Relaxed surfaces of MnNi4Zn3 (R-3m)

Miller indices refer to the conventional cell with roughly a = 4.1 Å, c = 20.1 Å. A slab's termination, or an adsorbate's site, needn't be the most stable one. Unless it was free, the lattice is the bulk crystal's, which may come from another functional.

A (01-18) slab (5 Mn, 20 Ni and 15 Zn atoms, net moment 23.5 μB), relaxed in RPBE:
40
Lattice="4.1399 0 0 0 11.7087 0 0 0 22.605" pbc="T T F"
Zn 0 8.778 6.994
Zn 0 11.66 7.015
Zn 0 2.917 7.06
Mn 0 5.876 7.089
Ni 2.07 1.428 7.283
Ni 2.07 4.35 7.26
Ni 2.07 7.385 7.321
Ni 2.07 10.221 7.328
Ni 0 1.436 9.179
Mn 2.07 2.916 9.22
Ni 0 4.399 9.193
Zn 2.07 5.845 9.232
Ni 0 7.322 9.192
Ni 0 10.232 9.202
Zn 2.07 8.78 9.321
Zn 2.07 11.701 9.297
Ni 2.07 1.468 11.285
Zn 0 2.912 11.258
Ni 2.07 4.399 11.283
Zn 0 5.851 11.303
Ni 2.07 7.302 11.322
Zn 0 8.789 11.347
Ni 2.07 10.234 11.32
Mn 0 11.705 11.303
Zn 2.07 0 13.308
Zn 2.07 2.922 13.284
Ni 0 1.469 13.403
Ni 0 4.38 13.413
Zn 2.07 5.856 13.373
Ni 0 7.303 13.412
Mn 2.07 8.786 13.385
Ni 0 10.266 13.426
Ni 2.07 1.481 15.277
Ni 2.07 4.317 15.284
Ni 2.07 7.352 15.345
Ni 2.07 10.274 15.322
Mn 0 5.825 15.516
Zn 0 8.784 15.545
Zn 0 0.042 15.59
Zn 0 2.924 15.611

A (01-18) slab with H added as an adsorbate (1 H, 10 Mn, 40 Ni and 30 Zn atoms, net moment 46.3 μB), relaxed in RPBE with the first 48 atoms held:
81
Lattice="8.2799 0 0 0 11.7087 0 0 0 22.605" pbc="T T F"
Zn 0 8.778 5.744
Zn 4.14 8.778 5.744
Zn 0 2.917 5.81
Zn 4.14 2.917 5.81
Mn 0 5.876 5.839
Mn 4.14 5.876 5.839
Zn 0 11.66 5.765
Zn 4.14 11.66 5.765
Ni 2.07 1.428 6.033
Ni 6.21 1.428 6.033
Ni 2.07 4.35 6.01
Ni 6.21 4.35 6.01
Ni 2.07 7.385 6.071
Ni 6.21 7.385 6.071
Ni 2.07 10.221 6.078
Ni 6.21 10.221 6.078
Ni 0 1.436 7.929
Ni 4.14 1.436 7.929
Ni 0 4.399 7.943
Ni 4.14 4.399 7.943
Ni 0 7.322 7.942
Ni 4.14 7.322 7.942
Mn 2.07 2.916 7.97
Mn 6.21 2.916 7.97
Zn 2.07 5.845 7.982
Zn 6.21 5.845 7.982
Ni 0 10.232 7.952
Ni 4.14 10.232 7.952
Zn 2.07 11.701 8.047
Zn 6.21 11.701 8.047
Zn 2.07 8.78 8.071
Zn 6.21 8.78 8.071
Ni 2.07 1.468 10.035
Ni 6.21 1.468 10.035
Zn 0 2.912 10.008
Zn 4.14 2.912 10.008
Ni 2.07 4.399 10.033
Ni 6.21 4.399 10.033
Zn 0 5.851 10.053
Zn 4.14 5.851 10.053
Ni 2.07 7.302 10.072
Ni 6.21 7.302 10.072
Zn 0 8.789 10.097
Zn 4.14 8.789 10.097
Ni 2.07 10.234 10.07
Ni 6.21 10.234 10.07
Mn 0 11.705 10.053
Mn 4.14 11.705 10.053
Zn 2.073 0.001 12.045
Zn 6.212 2.919 12.02
Ni 0.005 1.467 12.147
Ni 4.14 1.466 12.147
Zn 2.073 2.942 12.065
Zn 2.073 5.843 12.078
Zn 6.213 5.862 12.143
Mn 6.213 8.78 12.121
Zn 6.213 11.704 12.071
Ni 4.147 4.384 12.156
Ni 8.278 4.384 12.155
Ni 0.011 7.296 12.159
Ni 4.135 7.295 12.159
Mn 2.073 8.779 12.159
Ni 0.006 10.262 12.174
Ni 4.14 10.263 12.174
Ni 2.078 1.456 14.025
Ni 6.218 1.508 14.022
Ni 6.218 4.285 14.027
Ni 2.078 4.4 14.079
Ni 2.078 7.241 14.097
Ni 6.218 7.392 14.098
Ni 6.217 10.229 14.072
Ni 2.077 10.313 14.071
Zn 4.174 0.04 14.332
Zn 8.261 0.04 14.332
Zn 0.03 2.926 14.345
Zn 4.125 2.926 14.345
Mn 4.199 5.827 14.296
Mn 8.238 5.827 14.298
Zn 0.047 8.769 14.284
Zn 4.108 8.769 14.284
H 2.032 5.802 15.031

A (01-18) slab (10 Mn, 40 Ni and 30 Zn atoms, net moment 46.5 μB), relaxed in RPBE with the first 48 atoms held:
80
Lattice="8.2799 0 0 0 11.7087 0 0 0 22.605" pbc="T T F"
Zn 0 8.778 5.744
Zn 4.14 8.778 5.744
Zn 0 2.917 5.81
Zn 4.14 2.917 5.81
Mn 0 5.876 5.839
Mn 4.14 5.876 5.839
Zn 0 11.66 5.765
Zn 4.14 11.66 5.765
Ni 2.07 1.428 6.033
Ni 6.21 1.428 6.033
Ni 2.07 4.35 6.01
Ni 6.21 4.35 6.01
Ni 2.07 7.385 6.071
Ni 6.21 7.385 6.071
Ni 2.07 10.221 6.078
Ni 6.21 10.221 6.078
Ni 0 1.436 7.929
Ni 4.14 1.436 7.929
Ni 0 4.399 7.943
Ni 4.14 4.399 7.943
Ni 0 7.322 7.942
Ni 4.14 7.322 7.942
Mn 2.07 2.916 7.97
Mn 6.21 2.916 7.97
Zn 2.07 5.845 7.982
Zn 6.21 5.845 7.982
Ni 0 10.232 7.952
Ni 4.14 10.232 7.952
Zn 2.07 11.701 8.047
Zn 6.21 11.701 8.047
Zn 2.07 8.78 8.071
Zn 6.21 8.78 8.071
Ni 2.07 1.468 10.035
Ni 6.21 1.468 10.035
Zn 0 2.912 10.008
Zn 4.14 2.912 10.008
Ni 2.07 4.399 10.033
Ni 6.21 4.399 10.033
Zn 0 5.851 10.053
Zn 4.14 5.851 10.053
Ni 2.07 7.302 10.072
Ni 6.21 7.302 10.072
Zn 0 8.789 10.097
Zn 4.14 8.789 10.097
Ni 2.07 10.234 10.07
Ni 6.21 10.234 10.07
Mn 0 11.705 10.053
Mn 4.14 11.705 10.053
Zn 2.073 2.924 12.043
Zn 6.213 2.922 12.027
Zn 2.073 0 12.05
Zn 6.213 -0.001 12.066
Zn 2.073 5.854 12.113
Zn 6.213 5.858 12.129
Mn 2.073 8.784 12.142
Mn 6.213 8.784 12.128
Ni 0.003 1.468 12.151
Ni 4.142 1.468 12.151
Ni 0.001 4.381 12.162
Ni 4.145 4.382 12.162
Ni 0.003 7.302 12.161
Ni 4.143 7.302 12.161
Ni 0.003 10.264 12.174
Ni 4.142 10.264 12.174
Ni 2.076 1.462 14.026
Ni 6.216 1.5 14.027
Ni 2.076 4.343 14.036
Ni 6.216 4.301 14.033
Ni 2.076 7.322 14.092
Ni 6.216 7.372 14.096
Ni 6.216 10.249 14.073
Ni 2.076 10.294 14.068
Zn 4.16 0.041 14.338
Zn 8.272 0.041 14.338
Mn 4.161 5.827 14.266
Mn 8.271 5.827 14.267
Zn 0.022 8.781 14.293
Zn 4.13 8.781 14.292
Zn 0.02 2.925 14.356
Zn 4.132 2.925 14.356

A (01-18) slab with S added as an adsorbate (10 Mn, 40 Ni, 1 S and 30 Zn atoms, net moment 37.2 μB), relaxed in RPBE with the first 48 atoms held:
81
Lattice="8.2799 0 0 0 11.7087 0 0 0 22.605" pbc="T T F"
Zn 0 8.778 5.744
Zn 4.14 8.778 5.744
Zn 0 2.917 5.81
Zn 4.14 2.917 5.81
Mn 0 5.876 5.839
Mn 4.14 5.876 5.839
Zn 0 11.66 5.765
Zn 4.14 11.66 5.765
Ni 2.07 1.428 6.033
Ni 6.21 1.428 6.033
Ni 2.07 4.35 6.01
Ni 6.21 4.35 6.01
Ni 2.07 7.385 6.071
Ni 6.21 7.385 6.071
Ni 2.07 10.221 6.078
Ni 6.21 10.221 6.078
Ni 0 1.436 7.929
Ni 4.14 1.436 7.929
Ni 0 4.399 7.943
Ni 4.14 4.399 7.943
Ni 0 7.322 7.942
Ni 4.14 7.322 7.942
Mn 2.07 2.916 7.97
Mn 6.21 2.916 7.97
Zn 2.07 5.845 7.982
Zn 6.21 5.845 7.982
Ni 0 10.232 7.952
Ni 4.14 10.232 7.952
Zn 2.07 11.701 8.047
Zn 6.21 11.701 8.047
Zn 2.07 8.78 8.071
Zn 6.21 8.78 8.071
Ni 2.07 1.468 10.035
Ni 6.21 1.468 10.035
Zn 0 2.912 10.008
Zn 4.14 2.912 10.008
Ni 2.07 4.399 10.033
Ni 6.21 4.399 10.033
Zn 0 5.851 10.053
Zn 4.14 5.851 10.053
Ni 2.07 7.302 10.072
Ni 6.21 7.302 10.072
Zn 0 8.789 10.097
Zn 4.14 8.789 10.097
Ni 2.07 10.234 10.07
Ni 6.21 10.234 10.07
Mn 0 11.705 10.053
Mn 4.14 11.705 10.053
Zn 6.209 0.001 12.028
Zn 2.065 2.928 12.021
Ni 4.134 1.462 12.143
Ni 8.278 1.459 12.145
Zn 6.209 2.93 12.057
Zn 6.208 5.849 12.088
Mn 2.075 8.793 12.103
Zn 2.065 11.706 12.053
Ni 0.008 4.39 12.18
Ni 4.126 4.389 12.177
Zn 2.064 5.852 12.168
Ni 0.01 7.293 12.193
Ni 4.124 7.288 12.167
Mn 6.199 8.778 12.151
Ni 4.138 10.275 12.166
Ni 8.276 10.268 12.167
Ni 6.218 1.41 14.018
Ni 2.078 1.482 14.006
Ni 6.216 4.399 14.031
Ni 2.081 4.172 14.111
Ni 6.225 7.254 14.069
Ni 2.071 7.485 14.148
Ni 2.079 10.248 14.052
Ni 6.214 10.341 14.058
Zn 0.035 0.032 14.343
Zn 4.121 0.035 14.344
Zn 4.215 2.887 14.327
Zn 8.222 2.891 14.324
Mn 4.112 5.831 14.342
Zn 4.21 8.797 14.264
Zn 8.227 8.81 14.267
Mn 0.044 5.809 14.364
S 2.088 5.799 15.643
